Relaxed crystal structures

ThPd5Al2 (I4/mmm), relaxed in r2SCAN:
{"group": "I4/mmm", "cell": {"a": 4.214, "c": 14.794}, "sites": [["Th", "2a", 0, 0, 0], ["Pd", "2b", 0, 0, 0.5], ["Pd", "8g", 0, 0.5, 0.1458], ["Al", "4e", 0, 0, 0.2538]]}
